Relaxed structures: P6/mmm ThNi2(10-11) on F-43m GaN(110)

4 cells of ThNi2(10-11) on 6 of GaN(110), with [11-2-3] along [1-1-2]; the film is strained by +3.5% and −1.0% in the plane and −1.8% along its normal. The learned potential PET-MAD placed the film on the substrate, for up to three pairs of terminations. DFT then relaxed up to 6 Å on each side of the interface, with the rest of the substrate held and the rest of the film rigid, and the same atoms of each slab alone.

The interface (72 Ga, 72 N, 40 Ni and 20 Th atoms), relaxed in r2SCAN+rVV10:
204
Lattice="3.1795 4.4965 0 -12.7181 8.993 0 0 0 43.2" pbc="T T F"
N -3.177 3.362 6.785
N 0.003 3.362 6.785
N -9.536 7.858 6.785
N -6.356 7.858 6.785
N -3.177 7.858 6.785
N -9.536 12.355 6.785
Ga -1.588 2.466 7.013
Ga 1.592 2.466 7.013
Ga -7.947 6.962 7.013
Ga -4.767 6.962 7.013
Ga -1.588 6.962 7.013
Ga -7.947 11.459 7.013
Ga 0.002 0.015 8.342
Ga -6.357 4.512 8.342
Ga -3.177 4.512 8.342
Ga 0.002 4.512 8.342
Ga -9.537 9.008 8.342
Ga -6.357 9.008 8.342
N -4.768 5.612 8.382
N -1.588 5.612 8.382
N 1.591 5.612 8.382
N -11.127 10.109 8.382
N -7.947 10.109 8.382
N -4.768 10.109 8.382
Ga -1.589 2.258 9.994
Ga 1.591 2.258 9.994
N -3.179 3.382 9.967
N 0.001 3.382 9.967
Ga -7.948 6.754 9.994
Ga -4.768 6.754 9.994
Ga -1.589 6.754 9.994
N -9.538 7.878 9.967
N -6.358 7.878 9.967
N -3.179 7.878 9.967
Ga -7.948 11.251 9.994
N -9.538 12.375 9.967
Ga 0 0 11.56
N -1.59 1.124 11.56
Ga -6.359 4.497 11.56
Ga -3.179 4.497 11.56
Ga 0 4.497 11.56
N -7.949 5.621 11.56
N -4.769 5.621 11.56
N -1.59 5.621 11.56
Ga -9.539 8.993 11.56
Ga -6.359 8.993 11.56
N -11.128 10.117 11.56
N -7.949 10.117 11.56
Ga -1.59 2.248 13.15
Ga 1.59 2.248 13.15
N -3.179 3.372 13.15
N 0 3.372 13.15
Ga -7.949 6.745 13.15
Ga -4.769 6.745 13.15
Ga -1.59 6.745 13.15
N -9.539 7.869 13.15
N -6.359 7.869 13.15
N -3.179 7.869 13.15
Ga -7.949 11.241 13.15
N -9.539 12.365 13.15
Ga 0 0 14.74
N -1.59 1.124 14.74
Ga -6.359 4.496 14.74
Ga -3.179 4.497 14.74
Ga 0 4.497 14.74
N -7.949 5.621 14.74
N -4.769 5.621 14.74
N -1.59 5.621 14.74
Ga -9.539 8.993 14.74
Ga -6.359 8.993 14.74
N -11.128 10.117 14.74
N -7.949 10.117 14.74
Ga -1.59 2.248 16.329
Ga 1.59 2.248 16.329
N -3.179 3.372 16.329
N 0 3.372 16.329
Ga -7.949 6.745 16.329
Ga -4.769 6.745 16.329
Ga -1.59 6.745 16.329
N -9.539 7.869 16.329
N -6.359 7.869 16.329
N -3.179 7.869 16.329
Ga -7.949 11.241 16.329
N -9.539 12.365 16.329
Ga 0 0 17.919
N -1.59 1.124 17.919
Ga -6.359 4.497 17.919
Ga -3.179 4.497 17.919
Ga 0 4.497 17.919
N -7.949 5.621 17.919
N -4.769 5.621 17.919
N -1.59 5.621 17.919
Ga -9.539 8.993 17.919
Ga -6.359 8.993 17.919
N -11.128 10.117 17.919
N -7.949 10.117 17.919
Ga -1.586 2.256 19.49
N -3.18 3.368 19.506
N 0.007 3.363 19.465
Ga -7.947 6.737 19.526
Ga -4.773 6.737 19.508
Ga -1.6 6.752 19.505
N -9.52 7.881 19.538
N -6.36 7.866 19.516
N -3.192 7.87 19.508
Ga -11.106 11.257 19.477
Ga -7.932 11.252 19.508
N -9.519 12.378 19.509
Ga -0.009 4.527 21.006
N -11.08 10.134 21.046
Ga -3.178 4.477 21.11
N -4.772 5.587 21.074
N -1.605 5.625 21.082
N 1.597 5.614 21.056
Ga -12.68 9.034 21.09
Ga -9.495 9.023 21.138
Ga -6.36 8.98 21.117
Ga -3.19 8.979 21.107
N -7.912 10.15 21.105
N -4.781 10.111 21.131
N 0.003 3.339 22.503
Ga 1.649 2.336 22.555
Ga -1.588 2.218 22.657
N -3.183 3.335 22.692
Ga -4.758 6.672 22.673
Ga -1.593 6.714 22.712
N -6.354 7.778 22.668
N -3.197 7.825 22.685
Ga -7.893 11.318 22.679
N -9.476 12.435 22.691
Ga -7.979 6.718 22.75
N -9.495 7.964 22.815
Ga 0.038 4.348 24.093
N -4.783 5.542 24.228
N -1.564 5.543 24.237
N 1.606 5.587 24.245
N -7.8 10.174 24.211
N -11.11 10.329 24.155
Ga -6.374 8.755 24.301
Ga -3.259 8.921 24.276
Ga -3.161 4.344 24.368
Ga -12.619 9.013 24.394
Ga -9.483 9.287 24.39
N -4.86 10.097 24.352
Ni -1.474 2.459 25.62
Th -6.553 11.126 25.948
Th 1.428 2.354 26.16
Ni -4.673 8.923 26.314
Th -4.974 6.253 26.404
Ni -2.413 8.004 26.406
Th -0.965 5.571 26.464
Ni -7.132 8.033 26.588
Ni -3.213 3.676 26.745
Ni -11.665 8.505 26.708
Ni -9.066 9.413 26.901
Ni 2.194 5.08 27.013
Ni -7.257 6.031 28.151
Ni -8.028 11.271 28.336
Ni 0.861 3.808 28.558
Ni -3.229 5.034 28.613
Th -1.578 2.348 28.858
Th -6.383 8.986 28.904
Ni -8.906 7.451 29.001
Th -2.538 7.947 28.974
Ni -9.58 12.936 29.027
Th -10.388 9.961 29.067
Ni -0.983 5.118 29.305
Ni -5.169 6.206 29.345
Ni 0.183 1.029 30.972
Ni -0.612 6.65 30.972
Ni -4.586 7.774 30.972
Ni -8.561 8.898 30.972
Th 0.884 3.942 31.385
Th -3.091 5.066 31.385
Th -7.065 6.19 31.385
Th -7.86 11.811 31.385
Ni -1.594 2.36 31.798
Ni -2.389 7.981 31.798
Ni -6.364 9.105 31.798
Ni -10.338 10.229 31.798
Ni -1.313 3.975 33.469
Ni -5.287 5.099 33.469
Ni -6.082 10.719 33.469
Ni -10.056 11.844 33.469
Th 0.189 1.219 33.84
Th -0.606 6.839 33.84
Th -4.581 7.963 33.84
Th -8.555 9.088 33.84
Ni 0.865 4.124 34.41
Ni -3.11 5.248 34.41
Ni -7.084 6.372 34.41
Ni -7.879 11.992 34.41
Ni 1.153 5.823 36.017
Ni -2.821 6.947 36.017
Ni -6.796 8.071 36.017
Ni -10.77 9.195 36.017
Th -1.278 4.253 36.323
Th -5.252 5.378 36.323
Th -6.047 10.998 36.323
Th -10.021 12.122 36.323
Ni 0.232 1.748 36.472
Ni -3.743 2.872 36.472
Ni -4.538 8.493 36.472
Ni -8.512 9.617 36.472

The strained slab of P6/mmm ThNi2(10-11) alone (40 Ni and 20 Th atoms), relaxed in r2SCAN+rVV10:
60
Lattice="3.1795 4.4965 0 -12.7181 8.993 0 0 0 24" pbc="T T F"
Ni -1.565 1.665 6.913
Ni -2.357 7.289 6.911
Ni -6.333 8.415 6.912
Ni -10.309 9.535 6.912
Th -0.844 4.846 7.042
Th -4.816 5.972 7.043
Th -8.791 7.096 7.043
Th -9.587 12.714 7.041
Ni 0.706 2.141 7.381
Ni -3.266 3.267 7.382
Ni -4.061 8.885 7.382
Ni -8.038 10.01 7.382
Ni 0.98 3.915 8.953
Ni -2.995 5.038 8.957
Ni -6.971 6.162 8.956
Ni -7.765 11.784 8.954
Th -1.517 2.248 9.496
Th -2.312 7.868 9.496
Th -6.288 8.992 9.495
Th -10.262 10.117 9.496
Ni -0.827 5.135 9.926
Ni -4.803 6.26 9.926
Ni -8.777 7.384 9.926
Ni -9.572 13.004 9.926
Ni 0.232 1.136 11.593
Ni -0.563 6.757 11.593
Ni -4.538 7.881 11.593
Ni -8.512 9.005 11.593
Th 0.933 4.049 12.006
Th -3.042 5.173 12.006
Th -7.016 6.297 12.006
Th -7.811 11.918 12.006
Ni -1.546 2.467 12.419
Ni -2.341 8.088 12.419
Ni -6.315 9.212 12.419
Ni -10.29 10.336 12.419
Ni -1.264 4.082 14.09
Ni -5.238 5.206 14.09
Ni -6.033 10.826 14.09
Ni -10.008 11.951 14.09
Th 0.237 1.326 14.461
Th -0.558 6.947 14.461
Th -4.532 8.071 14.461
Th -8.507 9.195 14.461
Ni 0.913 4.231 15.031
Ni -3.061 5.355 15.031
Ni -7.035 6.479 15.031
Ni -7.83 12.1 15.031
Ni -1.978 1.433 16.638
Ni -2.773 7.054 16.638
Ni -6.747 8.178 16.638
Ni -10.721 9.302 16.638
Th -1.229 4.361 16.944
Th -5.204 5.485 16.944
Th -9.178 6.609 16.944
Th -9.973 12.229 16.944
Ni 0.28 1.855 17.093
Ni -3.694 2.979 17.093
Ni -4.489 8.6 17.093
Ni -8.463 9.724 17.093
